Relaxed structures from a DFT study of randomly placed O atoms on N sites in Ta2N (P-3m1); 12.1 per 100 lattice sites, or 36% of the N sites

They can include metastable forms, forms that only their symmetry keeps from distorting, and reference structures, such as a clean host or a free molecule. Many lattices were held, and may come from another functional. Learned potentials proposed many of the starting structures, and made any amorphous part.

A periodic cell (42 N, 24 O and 132 Ta atoms), relaxed in PBEsol with the lattice free:
198
Lattice="6.4363 -5.4663 11.3224 8.9683 10.6025 0.2558 -6.2233 7.1004 9.5453" pbc="T T T"
Ta -0.066 1.769 1.359
Ta 4.364 4.496 1.512
Ta 5.874 7.134 1.517
Ta 2.848 1.879 1.619
Ta 7.409 9.751 1.587
Ta 0.633 3.154 3.663
Ta 2.158 5.799 3.689
Ta 3.632 8.417 3.73
Ta 5.155 11.05 3.749
Ta 3.483 3.24 3.941
Ta 4.996 5.878 3.914
Ta 1.985 0.608 4.011
Ta 6.529 8.493 3.974
Ta 8.051 11.105 3.955
Ta 6.4 3.309 4.171
Ta 7.927 5.976 4.205
Ta 9.444 8.585 4.245
O -0.959 2.352 5.011
O 0.522 4.973 5.001
N 2.007 7.557 5.007
N 3.559 10.226 5.013
N 5.105 12.847 5.02
N 1.907 2.42 5.27
N 3.456 5.008 5.264
N 4.963 7.634 5.253
N 6.476 10.293 5.269
N 3.313 -0.156 5.542
O 4.81 2.496 5.54
O 6.299 5.088 5.52
N 7.841 7.737 5.517
N 9.355 10.397 5.527
N 7.646 2.59 5.802
N 9.182 5.202 5.792
N 10.778 7.837 5.791
Ta 1.996 9.366 6.296
Ta 3.531 11.991 6.346
Ta 5.029 14.634 6.291
Ta -1.059 4.125 6.373
Ta 0.487 6.754 6.383
Ta 3.367 6.816 6.526
Ta 4.879 9.442 6.543
Ta 0.35 1.56 6.6
Ta 1.867 4.188 6.58
Ta 6.381 12.062 6.581
Ta 1.703 -0.981 6.817
Ta 6.262 6.938 6.838
Ta 7.788 9.538 6.799
Ta 3.19 1.632 6.859
Ta 4.714 4.287 6.887
Ta 4.602 -0.864 7.125
Ta 6.121 1.723 7.141
Ta 7.635 4.355 7.123
Ta 9.159 6.997 7.062
Ta 10.519 4.439 7.319
Ta 12.038 7.053 7.365
Ta -3.245 5.359 8.485
Ta -1.707 8.023 8.491
Ta -0.223 10.647 8.474
Ta 1.288 13.29 8.477
Ta 2.828 15.903 8.543
Ta -1.893 2.865 8.691
Ta -0.375 5.472 8.734
Ta 1.146 8.08 8.693
Ta 2.703 10.715 8.69
Ta 4.216 13.372 8.689
Ta 2.542 5.561 8.906
Ta 5.547 10.799 8.936
Ta 1.006 2.922 8.95
Ta 4.08 8.204 8.983
Ta 5.413 5.661 9.205
Ta 6.917 8.258 9.194
Ta 8.451 10.891 9.189
Ta 2.351 0.392 9.285
Ta 3.864 2.997 9.251
Ta 8.317 5.724 9.421
Ta 3.72 -2.149 9.483
Ta 5.254 0.469 9.55
Ta 6.761 3.078 9.504
Ta 9.851 8.371 9.492
Ta 6.659 -2.065 9.716
Ta 9.679 3.156 9.748
Ta 11.204 5.822 9.706
Ta 8.168 0.554 9.788
O -3.337 7.194 9.802
N -1.818 9.786 9.8
N -0.233 12.411 9.804
N 1.242 15.071 9.802
Ta 14.119 5.876 9.985
O 2.654 12.517 10.049
N -1.925 4.614 10.059
N -0.393 7.244 10.056
O 1.124 9.88 10.063
N 4.149 15.117 10.062
O -0.635 2.071 10.306
O 1 4.742 10.308
O 2.465 7.331 10.308
N 3.96 10.002 10.31
O 5.496 12.55 10.308
N 2.255 2.216 10.563
O 3.811 4.858 10.566
N 5.369 7.415 10.559
O 6.864 10.085 10.566
N 3.678 -0.394 10.814
N 5.18 2.31 10.822
O 6.751 4.928 10.811
O 8.223 7.495 10.81
N 9.688 10.16 10.804
O 5.071 -2.94 11.061
N 6.585 -0.319 11.06
N 8.09 2.395 11.06
O 9.594 5.009 11.072
Ta -4.934 6.328 11.123
N 11.136 7.563 11.066
N 6.437 -5.437 11.333
O 7.948 -2.885 11.322
N 9.479 -0.208 11.318
N 10.988 2.47 11.327
O 12.484 5.061 11.335
Ta -1.989 6.41 11.373
Ta -0.517 9.024 11.36
Ta 1.027 11.682 11.408
Ta 2.553 14.344 11.373
Ta 5.451 14.422 11.632
Ta -0.652 3.89 11.657
Ta 0.866 6.52 11.672
Ta 2.419 9.146 11.685
Ta 3.91 11.749 11.687
Ta 0.721 1.335 11.896
Ta 2.239 3.948 11.939
Ta 3.781 6.613 11.936
Ta 5.245 9.207 11.878
Ta 6.781 11.853 11.956
Ta 3.595 1.424 12.091
Ta 5.117 4.044 12.179
Ta 6.63 6.695 12.177
Ta 8.182 9.318 12.172
Ta 6.508 1.513 12.329
Ta 11.047 9.4 12.337
Ta 5.002 -1.099 12.371
Ta 8.021 4.129 12.434
Ta 9.564 6.784 12.428
Ta 7.899 -1.021 12.627
Ta 9.393 1.602 12.595
Ta 10.907 4.209 12.694
Ta 12.416 6.86 12.676
Ta -2.876 5.167 13.746
Ta -1.34 7.754 13.767
Ta 0.03 5.271 13.985
Ta 1.539 7.886 14.087
Ta 3.06 10.506 14.084
Ta 4.58 13.135 14.065
Ta 1.403 2.676 14.286
Ta 2.933 5.35 14.291
Ta 4.457 7.96 14.331
Ta 5.944 10.588 14.274
Ta 7.468 13.189 14.286
Ta 4.279 2.792 14.51
Ta 7.316 8.036 14.491
Ta 8.865 10.698 14.531
Ta 2.778 0.156 14.55
Ta 5.802 5.413 14.578
Ta 5.652 0.227 14.703
Ta 4.129 -2.38 14.75
Ta 7.193 2.883 14.761
Ta 8.689 5.486 14.784
Ta 10.258 8.153 14.776
O -1.519 4.433 15.342
N -0.048 7.025 15.352
N -0.196 1.893 15.603
O 1.295 4.487 15.606
N 2.858 7.114 15.609
N 4.396 9.746 15.613
N 5.904 12.358 15.601
N 2.723 1.961 15.849
N 4.213 4.55 15.849
N 5.79 7.218 15.865
O 7.282 9.797 15.862
N 4.138 -0.604 16.081
O 5.611 1.994 16.094
N 7.112 4.647 16.1
O 8.634 7.337 16.102
N 10.123 9.913 16.092
Ta 1.272 6.317 16.923
Ta 2.78 8.919 16.885
Ta -0.257 3.642 16.959
Ta 1.128 1.115 17.125
Ta 4.172 6.359 17.146
Ta 2.668 3.72 17.177
Ta 5.663 8.978 17.189
Ta 7.207 11.647 17.173
Ta 4.004 1.165 17.418
Ta 5.53 3.835 17.419
Ta 7.045 6.43 17.429
Ta 8.598 9.099 17.48
Ta 1.786 2.447 19.508
Ta 3.35 5.112 19.554
Ta 4.855 7.73 19.598
Ta 6.353 10.334 19.565

A periodic cell (42 N, 24 O and 132 Ta atoms), relaxed in PBEsol with the lattice free:
198
Lattice="10.3476 8.0556 0.5088 -3.3361 7.1882 9.8003 7.8088 -8.0059 11.563" pbc="T T T"
Ta 1.336 -0.752 1.573
Ta 2.847 1.848 1.619
Ta 4.345 4.511 1.626
Ta 7.276 4.566 1.832
Ta 8.766 7.199 1.775
Ta 0.583 3.179 3.673
Ta 1.969 0.596 3.912
Ta 6.509 8.512 3.938
Ta 3.52 3.264 3.971
Ta 5.02 5.872 4.024
Ta 3.374 -1.97 4.228
Ta 4.902 0.703 4.224
Ta 6.381 3.324 4.206
Ta 7.918 5.925 4.199
Ta 9.465 8.593 4.196
Ta 9.318 3.419 4.471
Ta 10.812 6.032 4.512
N 0.544 4.962 5.008
O 1.923 2.381 5.261
N 3.404 5.055 5.279
N 4.943 7.674 5.275
O 3.275 -0.112 5.535
N 4.802 2.478 5.531
N 6.352 5.102 5.532
O 7.845 7.743 5.516
N 9.388 10.374 5.505
N 4.709 -2.707 5.798
N 6.186 -0.087 5.792
O 7.713 2.578 5.792
N 9.212 5.206 5.786
N 10.749 7.836 5.781
N 9.075 0.038 6.05
N 10.591 2.63 6.062
N 12.133 5.288 6.051
Ta -1.049 4.118 6.278
Ta 4.873 9.466 6.538
Ta 0.309 1.553 6.577
Ta 1.836 4.229 6.59
Ta 3.377 6.833 6.6
Ta 4.734 4.287 6.797
Ta 6.239 6.894 6.836
Ta 7.795 9.562 6.831
Ta 3.236 1.666 6.885
Ta 4.623 -0.923 7.101
Ta 6.098 1.71 7.094
Ta 7.644 4.385 7.109
Ta 9.177 6.983 7.104
Ta 10.535 4.442 7.33
Ta 5.965 -3.443 7.417
Ta 7.503 -0.791 7.37
Ta 9.038 1.806 7.389
Ta 12.026 7.057 7.352
Ta 10.355 -0.745 7.621
Ta 11.925 1.917 7.63
Ta 13.452 4.523 7.583
Ta -0.358 5.49 8.726
Ta 1.132 8.096 8.702
Ta 4.051 8.215 8.935
Ta 1.027 2.947 8.984
Ta 2.501 5.543 8.986
Ta 5.573 10.805 9.026
Ta 7.063 13.443 8.973
Ta 2.372 0.401 9.196
Ta 3.867 3.034 9.223
Ta 5.387 5.626 9.221
Ta 6.928 8.29 9.186
Ta 8.454 10.884 9.181
Ta 5.268 0.468 9.408
Ta 9.831 8.36 9.419
Ta 3.732 -2.183 9.486
Ta 6.785 3.14 9.48
Ta 8.287 5.719 9.49
Ta 11.186 5.802 9.739
Ta 6.639 -2.098 9.76
Ta 8.178 0.575 9.753
Ta 9.666 3.199 9.785
N -3.304 7.149 9.805
Ta 8.014 -4.613 9.996
Ta 11.036 0.647 9.985
Ta 12.561 3.278 10.034
Ta 9.561 -2.004 10.056
N -0.411 7.292 10.062
O 1.089 9.891 10.056
Ta 12.429 -1.924 10.2
Ta 13.971 0.74 10.256
Ta 15.476 3.351 10.31
N 0.892 4.709 10.306
O 2.483 7.386 10.301
N 3.944 9.967 10.302
N 5.503 12.592 10.308
N 2.31 2.138 10.547
N 3.818 4.833 10.55
O 5.35 7.45 10.551
N 6.923 10.033 10.559
O 8.406 12.64 10.559
O 3.691 -0.344 10.81
O 5.187 2.216 10.795
N 6.695 4.942 10.802
O 8.25 7.555 10.813
O 9.755 10.129 10.808
N 8.045 2.353 11.047
N 5.045 -2.872 11.059
O 6.516 -0.25 11.065
N 9.599 5.031 11.061
O 11.107 7.639 11.065
N 6.472 -5.464 11.319
N 7.961 -2.836 11.317
N 9.475 -0.2 11.315
N 11.001 2.418 11.309
N 12.497 5.107 11.318
O 9.39 -5.366 11.569
N 10.908 -2.778 11.574
O 12.376 -0.152 11.572
N 13.876 2.508 11.576
Ta 0.854 6.498 11.628
Ta -0.634 3.887 11.681
Ta 2.405 9.159 11.67
O 13.729 -2.659 11.824
N 15.216 -0.067 11.827
Ta 2.239 3.963 11.823
Ta 3.757 6.582 11.915
Ta 5.287 9.256 11.87
Ta 6.794 11.825 11.881
Ta 5.125 4.091 12.112
Ta 3.593 1.44 12.158
Ta 6.641 6.684 12.172
Ta 8.166 9.321 12.189
Ta 8.007 4.16 12.333
Ta 4.982 -1.132 12.427
Ta 6.509 1.538 12.418
Ta 9.543 6.762 12.434
Ta 11.084 9.411 12.428
Ta 6.368 -3.661 12.586
Ta 7.904 -1.046 12.622
Ta 9.395 1.597 12.566
Ta 10.91 4.227 12.594
Ta 12.427 6.844 12.678
Ta 7.746 -6.249 12.879
Ta 9.282 -3.559 12.876
Ta 10.765 -0.977 12.88
Ta 12.303 1.702 12.891
Ta 13.806 4.319 12.852
Ta 15.212 1.754 13.104
Ta 13.681 -0.863 13.196
Ta 1.402 2.713 14.266
Ta 2.901 5.339 14.251
Ta 4.425 7.944 14.272
Ta 2.755 0.148 14.493
Ta 4.318 2.781 14.486
Ta 5.82 5.446 14.524
Ta 7.303 8.069 14.532
Ta 8.855 10.67 14.593
Ta 5.669 0.271 14.739
Ta 7.162 2.888 14.763
Ta 8.672 5.485 14.765
Ta 10.252 8.148 14.796
Ta 8.558 0.325 14.923
Ta 7.032 -2.333 15.008
Ta 10.077 2.996 14.991
Ta 11.585 5.593 15.065
Ta 9.924 -2.236 15.267
Ta 11.456 0.439 15.267
Ta 12.958 3.048 15.298
Ta 14.478 5.654 15.269
Ta 15.86 3.133 15.541
O 2.749 1.943 15.851
O 4.204 4.551 15.851
O 4.102 -0.562 16.092
N 5.586 2.033 16.091
N 7.092 4.657 16.091
O 8.634 7.287 16.108
N 10.195 9.916 16.112
N 5.441 -3.091 16.328
O 7.004 -0.486 16.327
O 8.482 2.046 16.329
N 9.982 4.772 16.334
N 11.552 7.389 16.356
O 9.803 -0.392 16.584
N 11.333 2.207 16.567
N 12.913 4.848 16.594
N 14.292 2.276 16.825
Ta 5.551 3.819 17.431
Ta 4.043 1.203 17.469
Ta 8.421 3.939 17.64
Ta 5.385 -1.359 17.701
Ta 6.879 1.302 17.688
Ta 9.976 6.535 17.679
Ta 11.463 9.147 17.686
Ta 8.269 -1.282 17.943
Ta 9.814 1.385 17.947
Ta 11.312 4.006 17.86
Ta 12.826 6.606 17.929
Ta 14.22 4.066 18.125
Ta 7.6 2.656 20.004
Ta 6.071 -0.019 20.06
Ta 10.502 2.726 20.263
Ta 12.026 5.369 20.302
Ta 13.518 7.983 20.36

A periodic cell (42 N, 24 O and 132 Ta atoms), relaxed in PBEsol with the lattice free:
198
Lattice="-4.8635 4.5633 9.8058 -10.7343 -7.8216 -5.7854 3.3985 -10.7163 11.3084" pbc="T T T"
Ta -11.649 -7.285 -2.031
Ta -8.764 -7.219 -1.856
Ta -7.223 -4.59 -1.861
Ta -10.252 -9.845 -1.747
N -11.694 -5.447 -0.77
N -10.296 -8.012 -0.493
O -8.811 -5.361 -0.493
N -8.893 -10.605 -0.223
O -7.445 -7.939 -0.227
N -5.984 -5.302 -0.23
O -4.43 -2.682 -0.238
N -0.014 -0.024 0.004
Ta -10.435 -6.264 0.814
Ta -8.897 -3.62 0.902
Ta -9.044 -8.814 1.091
Ta -7.519 -6.151 1.134
Ta -6.008 -3.553 1.13
Ta -4.634 -6.075 1.288
Ta -1.581 -0.818 1.339
Ta -7.652 -11.337 1.394
Ta -6.13 -8.699 1.391
Ta -3.103 -3.48 1.384
Ta -12.637 -4.964 2.903
Ta -11.135 -2.365 2.952
Ta -11.273 -7.513 3.154
Ta -9.737 -4.861 3.229
Ta -8.235 -2.251 3.288
Ta -9.895 -10.024 3.446
Ta -8.396 -7.418 3.526
Ta -6.883 -4.798 3.473
Ta -5.349 -2.196 3.48
Ta -3.806 0.481 3.46
Ta -5.485 -7.373 3.714
Ta -3.946 -4.708 3.713
Ta -8.516 -12.599 3.753
Ta -7.009 -9.979 3.767
Ta -2.437 -2.093 3.772
Ta -7.091 -15.145 3.947
Ta -5.609 -12.524 3.933
Ta -4.088 -9.908 3.99
Ta -2.59 -7.274 3.995
Ta -1.06 -4.65 4.026
N -12.697 -3.236 4.276
O -11.405 -5.767 4.534
N -9.842 -3.069 4.534
N -8.308 -0.413 4.521
N -10.032 -8.249 4.78
N -8.448 -5.629 4.801
N -6.905 -3.022 4.801
O -5.434 -0.33 4.774
N -8.622 -10.802 5.02
N -7.065 -8.174 5.042
N -4.044 -2.922 5.034
N -2.536 -0.298 5.025
O -5.548 -5.556 5.052
N -7.176 -13.367 5.258
N -5.664 -10.761 5.263
N -4.177 -8.095 5.283
N -2.675 -5.489 5.286
N -1.112 -2.857 5.3
N -5.806 -15.909 5.513
O -4.235 -13.316 5.498
N -2.761 -10.705 5.507
N -1.258 -8.042 5.524
N 0.286 -5.415 5.555
Ta -14.292 -3.989 5.595
Ta -12.795 -1.412 5.568
Ta -12.934 -6.553 5.929
Ta -11.384 -3.9 5.858
Ta -9.868 -1.294 5.86
Ta -11.546 -9.087 6.139
Ta -10.012 -6.471 6.117
Ta -8.513 -3.835 6.075
Ta -7.024 -1.223 6.104
Ta -5.46 1.428 6.129
Ta -10.151 -11.663 6.348
Ta -8.674 -9.008 6.317
Ta -2.586 1.503 6.271
Ta -7.153 -6.407 6.366
Ta -5.605 -3.736 6.369
Ta -4.09 -1.134 6.351
Ta -7.273 -11.564 6.535
Ta -1.196 -1.058 6.545
Ta -8.774 -14.175 6.57
Ta -5.744 -8.951 6.56
Ta -4.201 -6.334 6.626
Ta -2.713 -3.684 6.56
Ta -7.385 -16.766 6.845
Ta -5.897 -14.142 6.808
Ta -4.348 -11.477 6.816
Ta -2.835 -8.872 6.799
Ta -1.325 -6.242 6.819
Ta 0.22 -3.622 6.824
Ta 0.069 -8.803 7.042
Ta -2.982 -14.036 7.142
Ta -1.441 -11.386 7.073
Ta 1.573 -6.186 7.117
Ta -13.777 -7.826 8.247
Ta -12.259 -5.196 8.213
Ta -10.721 -2.531 8.25
Ta -9.212 0.04 8.268
Ta -12.375 -10.419 8.493
Ta -10.864 -7.745 8.454
Ta -9.336 -5.082 8.499
Ta -7.844 -2.473 8.543
Ta -6.334 0.128 8.46
Ta -4.788 2.787 8.462
Ta -10.989 -12.906 8.665
Ta -6.5 -5.01 8.721
Ta -4.952 -2.412 8.749
Ta -3.414 0.224 8.653
Ta -9.475 -10.293 8.771
Ta -7.991 -7.662 8.769
Ta -8.085 -12.833 8.919
Ta -2.072 -2.32 8.928
Ta -9.637 -15.483 8.962
Ta -6.568 -10.229 8.995
Ta -5.083 -7.609 8.967
Ta -3.558 -4.917 8.971
Ta -6.741 -15.393 9.175
Ta -5.198 -12.748 9.167
Ta -3.694 -10.121 9.195
Ta -0.689 -4.88 9.215
Ta -2.172 -7.501 9.256
Ta -2.307 -12.684 9.416
Ta 0.696 -7.396 9.449
Ta -0.763 -10.041 9.468
Ta 0.584 -12.586 9.719
Ta 2.084 -9.991 9.742
O -12.422 -8.556 9.818
O -10.953 -5.929 9.824
N -9.468 -3.323 9.824
N -7.875 -0.65 9.838
O -6.352 1.894 9.825
N -11.058 -11.152 10.041
N -9.597 -8.475 10.05
N -8.045 -5.863 10.053
N -6.511 -3.241 10.07
O -4.959 -0.504 10.076
O -3.508 1.946 10.072
O -9.684 -13.675 10.274
N -8.15 -11.097 10.283
N -6.651 -8.41 10.276
O -5.144 -5.77 10.287
N -3.617 -3.108 10.302
O -2.165 -0.522 10.313
O -6.759 -13.63 10.539
N -5.225 -11.013 10.527
N -3.753 -8.336 10.521
N -2.278 -5.687 10.524
O -0.765 -3.041 10.55
O -3.901 -13.519 10.797
O -2.381 -10.956 10.797
N -0.837 -8.274 10.784
N 0.634 -5.618 10.786
O 2.02 -8.175 11.045
N 0.489 -10.845 11.061
Ta -8.116 -4.075 11.345
Ta -11.111 -9.35 11.385
Ta -9.6 -6.711 11.391
Ta -6.607 -1.465 11.405
Ta -8.236 -9.263 11.544
Ta -5.083 1.201 11.489
Ta -9.741 -11.859 11.604
Ta -6.746 -6.635 11.608
Ta -5.204 -3.962 11.637
Ta -3.721 -1.38 11.684
Ta -5.329 -9.179 11.782
Ta -8.385 -14.438 11.9
Ta -6.83 -11.79 11.853
Ta -3.816 -6.556 11.858
Ta -2.349 -3.915 11.866
Ta -0.94 -6.457 12.038
Ta -2.436 -9.071 12.085
Ta -3.984 -11.716 12.164
Ta -1.059 -11.628 12.434
Ta 0.423 -9.032 12.368
Ta -9.102 -10.536 13.94
Ta -7.559 -7.876 13.93
Ta -6.043 -5.272 14.041
Ta -10.61 -13.151 14.062
Ta -4.535 -2.646 14.07
Ta -6.184 -10.44 14.191
Ta -4.674 -7.79 14.188
Ta -3.164 -5.182 14.234
Ta -1.776 -7.729 14.437
Ta -3.345 -10.352 14.461
O -7.779 -11.207 15.566
O -6.279 -8.656 15.562
N -4.693 -6.064 15.564
N -3.198 -3.413 15.589
O -3.391 -8.565 15.822
O -1.821 -5.951 15.818
N -0.535 -8.424 16.067
Ta -4.972 -9.404 17.189
Ta -3.439 -6.766 17.187
Ta -1.891 -4.121 17.155
Ta -0.546 -6.689 17.447
